Relaxed crystal structures

Ti5Fe3 (Immm), relaxed in r2SCAN:
{"group": "Immm", "cell": {"a": 3.034, "b": 17.185, "c": 4.311}, "sites": [["Fe", "2a", 0, 0, 0], ["Fe", "4h", 0, 0.1197, 0.5], ["Ti", "2d", 0.5, 0, 0.5], ["Ti", "4h", 0, 0.3818, 0.5], ["Ti", "4g", 0, 0.2668, 0]]}

Ti4MoCo (Amm2), relaxed in r2SCAN:
{"group": "Amm2", "cell": {"a": 4.45, "b": 3.128, "c": 13.268}, "sites": [["Mo", "2a", 0, 0, 0.081], ["Ti", "2a", 0, 0, 0.4228], ["Ti", "2a", 0, 0, 0.7359], ["Co", "2b", 0.5, 0, 0.9197], ["Ti", "2b", 0.5, 0, 0.2725], ["Ti", "2b", 0.5, 0, 0.5807]]}
